Relaxed structures from a DFT study of interstitial F at the threading mixed (a+c) dislocation in GaN (P63mc)

They can include metastable forms and reference structures, such as a clean host or a free molecule. Learned potentials proposed many of the starting structures, and made any amorphous part.

The defect in the dipole's cell (FGa336N336, charge +1, net moment 2 μB), relaxed in r2SCAN:
673
Lattice="19.2073 -19.3712 2.4399 18.9034 19.3712 -3.2153 0 0 10.3674" pbc="T T T"
N 13.811 11.979 -2.03
N 21.734 9.211 -1.768
N 17.02 11.962 -1.797
N 23.368 11.992 -1.782
N 20.215 11.972 -1.724
N 15.648 14.8 -1.688
N 18.817 14.751 -1.599
N 21.973 14.757 -1.608
Ga 28.05 7.452 -1.53
Ga 13.728 10.089 -1.478
Ga 26.467 10.163 -1.38
N 20.665 17.535 -1.394
N 17.494 17.561 -1.378
Ga 15.318 7.256 -1.35
Ga 26.618 4.727 -1.162
Ga 24.923 7.427 -1.217
Ga 16.937 10.086 -1.224
Ga 23.323 10.156 -1.175
Ga 15.427 12.906 -1.213
Ga 24.966 12.916 -1.178
Ga 18.566 7.333 -1.126
Ga 21.769 7.386 -1.087
Ga 20.147 10.121 -1.124
Ga 18.635 12.883 -1.072
Ga 21.816 12.903 -1.063
Ga 23.5 4.66 -0.965
Ga 20.332 4.609 -0.926
Ga 17.271 15.687 -0.917
Ga 20.43 15.671 -0.893
Ga 28.584 2.104 -0.847
Ga 22.271 1.876 -0.672
Ga 25.412 1.958 -0.749
Ga 19.124 18.452 -0.67
Ga 35.357 0.97 -0.601
Ga 32.213 1.239 -0.615
Ga 19.123 1.823 -0.646
Ga 27.213 -0.689 -0.44
N 32.572 4.77 -0.4
N 7.093 4.648 -0.27
Ga 12.849 0.538 -0.13
Ga 34.173 3.773 -0.124
N 10.366 4.579 -0.096
Ga 9.891 0.844 0.038
N 8.874 7.405 -0.048
Ga 3.589 0.923 0.071
Ga 6.748 0.916 0.052
N 10.542 10.214 0.137
N 29.554 4.805 0.233
Ga 16.775 -3.802 0.293
Ga 5.457 3.7 0.274
Ga 8.664 3.667 0.344
N 12.131 7.318 0.254
N 13.737 4.397 0.425
N 27.986 7.474 0.409
Ga 7.218 6.474 0.462
N 13.762 10.123 0.494
N 31.889 -4.632 0.562
Ga 11.936 3.57 0.572
N 15.348 7.257 0.622
N 26.419 10.186 0.563
N 12.205 -4.775 0.713
Ga 31.187 4.09 0.685
Ga 10.434 6.411 0.663
N 24.898 7.421 0.728
N 16.946 10.1 0.74
Ga 15.398 -6.593 0.813
N 26.592 4.696 0.78
N 18.579 7.32 0.836
N 20.137 10.128 0.832
N 23.295 10.167 0.775
N 15.423 12.935 0.758
N 24.915 12.949 0.77
N 10.653 -7.44 0.871
Ga 31.388 -6.447 0.95
N 17.128 4.494 0.926
Ga 29.612 6.611 0.857
N 21.767 7.374 0.865
Ga 12.093 9.186 0.919
N 18.613 12.907 0.887
N 21.78 12.928 0.89
N 20.357 4.578 1.033
N 23.513 4.63 0.985
Ga 13.685 6.275 1.047
Ga 28.03 9.276 1.045
N 17.227 15.719 1.042
N 33.517 -1.702 1.082
N 28.644 2.017 1.103
N 20.379 15.705 1.06
N 7.569 -7.388 1.232
Ga 13.845 -4.064 1.171
N 25.464 1.896 1.208
Ga 15.319 9.129 1.243
Ga 13.785 11.949 1.204
Ga 12.284 -6.586 1.321
N 9.24 -4.667 1.264
N 32.259 1.305 1.323
N 16 1.64 1.339
N 19.152 1.779 1.311
N 22.308 1.839 1.284
Ga 26.509 6.538 1.289
Ga 24.896 9.25 1.334
N 19.075 18.491 1.284
Ga 33.318 -3.584 1.431
N 30.297 -0.514 1.36
N 35.377 1.011 1.357
Ga 28.193 3.845 1.366
Ga 16.971 6.38 1.419
Ga 18.544 9.18 1.434
Ga 16.996 11.948 1.421
Ga 10.704 -9.241 1.484
N 6.189 -4.608 1.505
N 27.3 -0.798 1.502
Ga 20.203 6.443 1.548
Ga 23.379 6.483 1.504
Ga 21.741 9.22 1.464
Ga 20.202 11.964 1.504
Ga 23.37 11.989 1.453
Ga 15.615 14.76 1.537
N 11.207 -1.985 1.558
N 21.046 -0.961 1.616
N 24.19 -0.911 1.554
Ga 15.588 3.511 1.575
Ga 25.126 3.751 1.644
Ga 18.789 14.732 1.627
Ga 21.953 14.743 1.624
N 29.257 -3.453 1.705
N 8.074 -1.847 1.689
N 14.755 -1.364 1.689
N 17.881 -1.056 1.696
Ga 18.804 3.647 1.73
Ga 21.99 3.701 1.742
Ga 9.181 -6.505 1.774
Ga 10.842 -3.823 1.844
N 4.922 -1.83 1.778
Ga 35.175 -0.864 1.8
N 12.83 0.572 1.799
N 34.148 3.85 1.81
Ga 17.475 17.536 1.846
Ga 20.64 17.515 1.834
N 22.98 -3.706 1.881
N 26.145 -3.656 1.863
Ga 32.105 -0.613 1.882
Ga 27.126 1.078 1.921
N 19.844 -3.751 1.982
N 3.614 0.945 2.026
N 6.772 0.945 2.006
N 9.905 0.888 1.989
Ga 20.784 0.913 2.042
Ga 23.941 0.963 1.987
Ga 30.369 1.488 1.981
N 23.082 -14.723 2.131
N 24.809 -6.461 2.117
Ga 7.791 -3.706 2.139
Ga 17.654 0.83 2.083
Ga 33.862 1.997 2.132
N 19.91 -14.726 2.196
N 23.272 -9.229 2.24
N 21.614 -6.492 2.151
N 16.757 -3.885 2.229
Ga 28.991 -1.615 2.181
Ga 14.65 0.576 2.239
N 5.483 3.725 2.232
N 21.636 -11.984 2.264
N 24.837 -11.965 2.252
N 20.094 -9.255 2.339
N 26.495 -9.193 2.312
N 18.468 -6.545 2.345
N 28.069 -6.405 2.269
Ga 4.672 -3.689 2.274
Ga 22.674 -1.834 2.322
Ga 25.825 -1.769 2.269
N 8.697 3.705 2.306
N 16.788 -14.669 2.381
N 18.479 -11.978 2.422
Ga 19.527 -1.885 2.403
Ga 12.88 -1.402 2.398
Ga 9.718 -1 2.388
N 7.244 6.496 2.422
Ga 16.377 -2.039 2.513
Ga 3.38 -0.919 2.515
Ga 6.543 -0.926 2.464
N 11.97 3.603 2.53
N 31.066 3.748 2.496
Ga 19.632 -18.45 2.553
N 16.939 -9.265 2.6
Ga 21.454 -4.627 2.643
Ga 24.605 -4.584 2.588
Ga 27.864 -4.479 2.58
N 10.472 6.436 2.629
Ga 21.489 -15.682 2.735
N 15.34 -11.946 2.735
Ga 11.57 1.702 2.72
Ga 8.397 1.822 2.736
Ga 5.23 1.856 2.726
Ga 18.347 -15.68 2.845
Ga 23.229 -7.373 2.806
N 15.34 -6.565 2.751
Ga 18.369 -4.691 2.828
Ga 2.066 1.849 2.753
Ga 32.677 4.673 2.848
N 29.552 6.54 2.793
Ga 20.069 -12.923 2.937
Ga 23.231 -12.905 2.853
Ga 21.698 -10.157 2.922
Ga 24.877 -10.121 2.901
Ga 20.082 -7.417 2.922
Ga 26.439 -7.315 2.86
N 31.419 -6.397 2.9
N 12.126 9.2 2.892
Ga 28.088 -10.109 3.05
N 13.793 -9.245 2.993
N 13.726 -3.777 2.988
Ga 7.111 4.62 2.953
N 13.741 6.296 3.025
N 27.981 9.244 2.984
Ga 18.553 -10.171 3.102
Ga 10.368 4.533 3.117
Ga 16.944 -12.894 3.168
N 12.212 -11.899 3.178
Ga 16.966 -7.448 3.213
Ga 29.678 -7.286 3.208
N 26.455 6.491 3.232
Ga 8.857 7.385 3.169
N 15.331 9.159 3.211
N 13.744 12.057 3.166
N 12.222 -6.528 3.26
Ga 15.312 -4.727 3.309
N 28.098 3.745 3.306
N 24.867 9.233 3.28
Ga 15.417 -10.151 3.43
N 10.647 -9.208 3.424
N 33.277 -3.571 3.376
N 16.991 6.372 3.383
N 18.55 9.185 3.393
N 21.731 9.212 3.416
Ga 10.493 10.195 3.355
N 16.994 11.979 3.387
N 23.364 11.992 3.402
N 15.537 3.52 3.518
Ga 29.698 4.748 3.474
N 20.191 6.423 3.503
N 23.346 6.452 3.453
Ga 12.087 7.291 3.463
N 20.205 11.976 3.46
N 15.546 14.819 3.498
Ga 13.837 -12.809 3.574
N 25.065 3.695 3.588
N 18.786 14.756 3.585
N 21.963 14.758 3.577
Ga 13.844 -7.45 3.654
N 9.118 -6.462 3.716
Ga 31.777 -4.678 3.699
N 18.766 3.619 3.688
N 21.943 3.659 3.694
Ga 13.762 4.41 3.656
Ga 28.05 7.451 3.653
Ga 13.702 10.132 3.703
N 10.743 -3.737 3.778
N 35.136 -0.834 3.754
N 32.096 -0.616 3.82
Ga 15.311 7.27 3.833
Ga 26.466 10.163 3.803
N 20.658 17.535 3.79
N 17.479 17.565 3.803
Ga 12.274 -10.11 3.851
N 23.886 0.907 3.941
N 27.072 1.004 3.874
N 30.296 1.34 3.918
Ga 12.356 -4.729 3.96
N 17.608 0.788 4.032
N 20.734 0.863 3.994
Ga 26.62 4.722 4.022
Ga 24.923 7.426 3.966
Ga 16.927 10.097 3.959
Ga 23.321 10.156 4.009
Ga 15.392 12.921 3.979
Ga 24.964 12.915 4.006
Ga 10.72 -7.418 4.116
N 7.72 -3.655 4.084
N 28.949 -1.739 4.135
N 33.851 2.069 4.081
Ga 17.085 4.545 4.139
Ga 18.564 7.338 4.057
Ga 21.769 7.385 4.096
Ga 20.143 10.123 4.06
Ga 18.622 12.886 4.113
Ga 21.811 12.903 4.121
N 4.613 -3.648 4.224
N 25.787 -1.835 4.222
N 14.612 0.549 4.171
Ga 23.505 4.654 4.217
N 22.628 -1.888 4.274
Ga 33.498 -1.732 4.305
N 12.824 -1.325 4.333
N 9.657 -0.945 4.347
Ga 28.595 2.093 4.341
Ga 20.333 4.609 4.258
Ga 17.237 15.696 4.264
Ga 20.416 15.672 4.289
N 19.478 -1.941 4.356
N 6.482 -0.878 4.419
Ga 25.433 1.932 4.43
N 19.652 -18.424 4.508
Ga 7.596 -7.387 4.474
Ga 9.27 -4.692 4.509
N 24.584 -4.626 4.541
N 16.375 -2.119 4.462
N 3.324 -0.878 4.468
Ga 19.126 1.822 4.537
Ga 22.281 1.871 4.511
Ga 19.117 18.452 4.514
N 21.406 -4.671 4.593
N 27.851 -4.557 4.554
Ga 30.304 -0.522 4.622
Ga 35.356 0.968 4.581
Ga 32.209 1.236 4.561
Ga 15.979 1.713 4.563
N 21.507 -15.661 4.688
Ga 6.183 -4.623 4.742
Ga 27.302 -0.777 4.714
N 11.505 1.79 4.677
N 2.015 1.888 4.706
N 5.185 1.897 4.681
N 8.357 1.873 4.692
N 18.352 -15.651 4.794
N 23.242 -12.889 4.807
N 23.209 -7.391 4.762
N 26.445 -7.337 4.827
N 18.292 -4.75 4.771
Ga 11.154 -2.073 4.793
Ga 21.025 -0.922 4.843
Ga 24.174 -0.876 4.784
N 32.579 4.778 4.783
N 20.062 -12.908 4.887
N 21.685 -10.156 4.873
N 24.887 -10.118 4.859
N 20.037 -7.439 4.869
Ga 8.043 -1.881 4.917
Ga 14.728 -1.285 4.927
Ga 17.863 -0.996 4.919
N 7.093 4.65 4.915
N 18.518 -10.172 5.046
N 28.121 -10.104 5.017
Ga 4.895 -1.851 5.008
N 16.915 -12.874 5.109
Ga 22.963 -3.673 5.105
Ga 26.149 -3.622 5.063
Ga 29.366 -3.477 5.121
Ga 12.85 0.538 5.054
Ga 34.174 3.773 5.06
N 10.366 4.58 5.088
N 8.876 7.41 5.137
N 16.897 -7.481 5.155
N 29.725 -7.284 5.178
N 15.193 -4.821 5.245
Ga 19.833 -3.712 5.214
Ga 9.891 0.844 5.222
Ga 6.748 0.916 5.236
Ga 18.113 -17.511 5.264
Ga 24.785 -6.429 5.345
Ga 3.589 0.923 5.255
N 10.549 10.231 5.33
Ga 19.962 -14.759 5.431
Ga 23.117 -14.749 5.36
N 15.361 -10.171 5.37
Ga 21.611 -6.465 5.383
N 29.552 4.814 5.412
N 12.131 7.321 5.437
N 13.768 -12.856 5.514
Ga 21.665 -11.993 5.497
Ga 24.845 -11.974 5.478
Ga 23.274 -9.217 5.469
Ga 26.475 -9.186 5.53
Ga 28.016 -6.366 5.481
N 31.262 -4.389 5.488
Ga 16.78 -3.802 5.476
Ga 5.457 3.701 5.458
Ga 8.665 3.667 5.528
Ga 16.863 -14.717 5.622
Ga 20.118 -9.245 5.576
N 13.768 -7.487 5.593
Ga 18.488 -6.516 5.585
N 13.737 4.399 5.609
Ga 7.22 6.476 5.646
N 27.986 7.478 5.592
Ga 18.53 -11.994 5.661
N 13.762 10.129 5.671
N 26.418 10.187 5.747
N 12.211 -10.142 5.79
Ga 16.986 -9.275 5.842
Ga 11.936 3.571 5.755
Ga 10.435 6.412 5.846
N 15.347 7.259 5.803
N 12.205 -4.775 5.897
Ga 31.188 4.109 5.859
N 24.896 7.424 5.911
N 16.947 10.101 5.923
N 15.435 12.941 5.945
Ga 15.405 -11.982 5.977
Ga 15.398 -6.593 5.997
N 26.589 4.704 5.962
Ga 29.612 6.618 6.04
N 18.578 7.32 6.019
N 21.765 7.377 6.048
N 20.137 10.129 6.015
N 23.295 10.168 5.958
N 24.916 12.949 5.953
N 10.653 -7.44 6.055
Ga 31.286 -6.308 6.061
N 17.127 4.495 6.108
Ga 12.097 9.19 6.102
N 18.617 12.908 6.071
N 21.781 12.928 6.073
Ga 13.851 -9.275 6.237
N 20.355 4.58 6.216
N 23.507 4.637 6.166
Ga 13.685 6.277 6.231
Ga 28.03 9.279 6.228
N 17.246 15.726 6.217
N 20.386 15.707 6.242
N 33.491 -1.672 6.263
N 28.642 2.032 6.289
Ga 12.281 -11.937 6.421
N 7.568 -7.388 6.415
N 9.239 -4.667 6.447
Ga 13.846 -4.064 6.354
N 25.445 1.917 6.383
Ga 15.32 9.131 6.422
Ga 13.787 11.958 6.361
Ga 12.284 -6.586 6.504
N 30.276 -0.515 6.546
N 35.374 1.014 6.54
N 32.251 1.309 6.503
N 15.998 1.641 6.522
N 19.149 1.78 6.494
N 22.302 1.843 6.466
Ga 28.193 3.861 6.545
Ga 26.509 6.544 6.472
Ga 24.896 9.252 6.518
N 19.076 18.492 6.467
Ga 33.233 -3.532 6.603
Ga 16.971 6.381 6.602
Ga 18.545 9.18 6.617
Ga 21.741 9.221 6.647
Ga 17.001 11.947 6.606
Ga 23.371 11.989 6.636
Ga 10.704 -9.242 6.667
N 6.185 -4.608 6.689
N 11.206 -1.985 6.742
N 24.173 -0.903 6.735
N 27.236 -0.74 6.651
Ga 20.202 6.444 6.731
Ga 23.376 6.488 6.687
Ga 20.204 11.964 6.688
Ga 15.641 14.771 6.714
N 21.039 -0.959 6.798
Ga 15.587 3.512 6.758
Ga 25.118 3.766 6.823
Ga 18.799 14.733 6.809
Ga 21.957 14.743 6.807
N 28.843 -3.304 6.917
N 8.073 -1.847 6.873
N 14.754 -1.364 6.872
N 17.879 -1.055 6.879
Ga 18.802 3.648 6.913
Ga 21.987 3.704 6.924
Ga 9.18 -6.505 6.957
Ga 10.841 -3.823 7.027
N 26.091 -3.65 7.022
N 4.919 -1.83 6.962
Ga 35.167 -0.857 6.989
N 12.829 0.571 6.983
N 34.146 3.849 6.994
Ga 17.477 17.538 7.03
Ga 20.642 17.515 7.018
N 22.962 -3.703 7.059
Ga 32.079 -0.595 7.083
Ga 27.094 1.121 7.088
N 18.062 -17.466 7.217
N 19.838 -3.749 7.163
N 3.612 0.945 7.209
N 6.771 0.944 7.19
N 9.904 0.887 7.172
Ga 20.78 0.915 7.224
Ga 23.932 0.971 7.168
Ga 30.376 1.54 7.172
N 23.082 -14.723 7.314
N 21.614 -6.492 7.335
N 24.808 -6.461 7.306
Ga 7.789 -3.706 7.323
Ga 17.652 0.83 7.266
Ga 33.859 1.997 7.313
N 19.91 -14.727 7.38
N 21.637 -11.985 7.447
N 24.838 -11.966 7.436
N 23.272 -9.23 7.424
N 16.755 -3.884 7.412
Ga 25.796 -1.759 7.443
Ga 28.87 -1.465 7.375
Ga 14.649 0.577 7.423
N 5.483 3.725 7.415
N 20.094 -9.255 7.522
N 26.496 -9.196 7.493
N 18.468 -6.545 7.528
N 28.066 -6.396 7.456
Ga 4.667 -3.689 7.458
Ga 22.66 -1.832 7.502
N 8.696 3.705 7.49
N 16.789 -14.669 7.565
N 18.48 -11.978 7.605
Ga 19.522 -1.884 7.586
Ga 12.879 -1.403 7.582
Ga 9.717 -1 7.571
Ga 6.541 -0.926 7.648
N 7.245 6.497 7.606
Ga 19.631 -18.451 7.737
Ga 16.375 -2.039 7.696
Ga 3.376 -0.92 7.698
N 11.97 3.602 7.714
N 31.06 3.746 7.667
N 16.94 -9.264 7.783
Ga 21.442 -4.627 7.826
Ga 24.565 -4.584 7.766
Ga 27.693 -4.526 7.82
N 10.472 6.435 7.812
Ga 21.489 -15.683 7.918
N 15.343 -11.943 7.919
N 15.341 -6.564 7.935
Ga 11.569 1.701 7.903
Ga 2.064 1.848 7.937
Ga 8.396 1.822 7.92
Ga 5.229 1.855 7.91
Ga 18.347 -15.681 8.029
Ga 23.231 -12.906 8.037
Ga 23.227 -7.376 7.991
Ga 26.439 -7.328 8.047
N 31.454 -6.326 8.049
Ga 18.366 -4.691 8.012
Ga 32.674 4.667 8.033
N 29.553 6.541 7.977
Ga 20.069 -12.923 8.121
Ga 21.698 -10.158 8.106
Ga 24.878 -10.123 8.085
Ga 20.081 -7.418 8.106
Ga 7.111 4.62 8.136
N 12.132 9.194 8.075
Ga 28.094 -10.101 8.235
N 13.794 -9.244 8.177
N 13.726 -3.776 8.171
N 13.742 6.292 8.209
N 27.982 9.244 8.168
Ga 18.554 -10.171 8.285
Ga 10.367 4.532 8.3
Ga 16.944 -12.894 8.351
N 12.214 -11.896 8.362
Ga 16.966 -7.448 8.397
Ga 29.721 -7.252 8.383
N 12.222 -6.527 8.443
N 26.455 6.496 8.415
Ga 8.859 7.386 8.352
N 15.351 9.133 8.392
Ga 15.311 -4.727 8.493
N 33.309 -3.56 8.546
N 28.097 3.757 8.485
N 24.868 9.234 8.463
Ga 10.499 10.197 8.531
Ga 15.419 -10.149 8.614
N 10.647 -9.207 8.608
N 16.996 6.364 8.566
N 23.345 6.456 8.636
Ga 12.086 7.286 8.646
N 18.558 9.178 8.577
N 15.536 3.518 8.701
Ga 29.699 4.75 8.661
N 20.193 6.421 8.687
Ga 13.84 -12.803 8.759
Ga 13.845 -7.449 8.837
N 25.057 3.711 8.769
Ga 13.761 4.406 8.84
N 9.119 -6.462 8.9
F 30.349 -3.62 8.866
N 35.135 -0.83 8.94
N 18.765 3.617 8.871
N 21.94 3.662 8.877
Ga 12.275 -10.108 9.035
Ga 31.846 -4.674 9.012
N 10.744 -3.737 8.961
N 32.082 -0.614 9.016
N 27.035 1.056 9.048
Ga 12.356 -4.728 9.144
N 23.874 0.919 9.124
N 30.298 1.366 9.106
N 17.605 0.788 9.215
N 20.728 0.864 9.177
Ga 10.721 -7.417 9.3
N 7.721 -3.655 9.267
N 28.811 -1.551 9.309
N 33.852 2.069 9.263
Ga 17.086 4.541 9.324
N 4.615 -3.647 9.407
N 25.749 -1.815 9.403
N 14.61 0.548 9.355
N 19.469 -1.942 9.54
N 22.607 -1.887 9.456
Ga 33.496 -1.733 9.491
N 12.823 -1.325 9.516
N 9.657 -0.945 9.53
N 16.372 -2.12 9.645
N 6.482 -0.878 9.603
N 19.649 -18.425 9.692
Ga 7.596 -7.386 9.657
Ga 9.271 -4.692 9.692
N 24.53 -4.628 9.722
N 27.689 -4.55 9.749
N 3.325 -0.878 9.651
Ga 15.977 1.713 9.747
N 21.387 -4.674 9.776
Ga 30.282 -0.492 9.811
N 21.506 -15.661 9.872
N 23.207 -7.395 9.946
Ga 6.184 -4.622 9.925
N 11.505 1.79 9.861
N 2.016 1.888 9.889
N 5.185 1.896 9.864
N 8.356 1.873 9.876
N 18.351 -15.651 9.978
N 23.242 -12.889 9.991
N 24.889 -10.118 10.043
N 26.451 -7.338 10.011
N 18.284 -4.752 9.955
Ga 11.154 -2.073 9.976
Ga 21.013 -0.92 10.029
Ga 24.145 -0.865 9.968
N 20.061 -12.908 10.07
N 21.684 -10.157 10.057
N 20.034 -7.441 10.053
Ga 8.044 -1.881 10.1
Ga 14.725 -1.286 10.111
Ga 17.858 -0.995 10.104
N 18.518 -10.173 10.23
N 28.125 -10.098 10.201
Ga 28.999 -3.261 10.223
Ga 4.896 -1.851 10.191
N 16.913 -12.875 10.293
N 16.895 -7.483 10.339
Ga 22.931 -3.67 10.295
Ga 26.047 -3.604 10.279
Ga 18.112 -17.511 10.448
N 29.766 -7.251 10.361
N 15.19 -4.821 10.429
Ga 19.821 -3.711 10.4
Ga 23.117 -14.749 10.544
Ga 24.782 -6.431 10.526
Ga 19.962 -14.76 10.615
N 15.36 -10.173 10.554
Ga 21.607 -6.467 10.567
N 13.766 -12.86 10.699
Ga 21.665 -11.994 10.681
Ga 24.845 -11.974 10.662
Ga 23.273 -9.219 10.654
Ga 26.476 -9.185 10.718
Ga 28.019 -6.356 10.675
Ga 16.862 -14.718 10.806
Ga 18.529 -11.995 10.844
Ga 20.117 -9.246 10.76
N 13.768 -7.487 10.777
Ga 18.486 -6.517 10.769
N 12.211 -10.142 10.973
Ga 16.985 -9.276 11.026
Ga 15.404 -11.984 11.161
Ga 13.851 -9.275 11.421
Ga 12.281 -11.936 11.605
N 18.063 -17.465 12.401
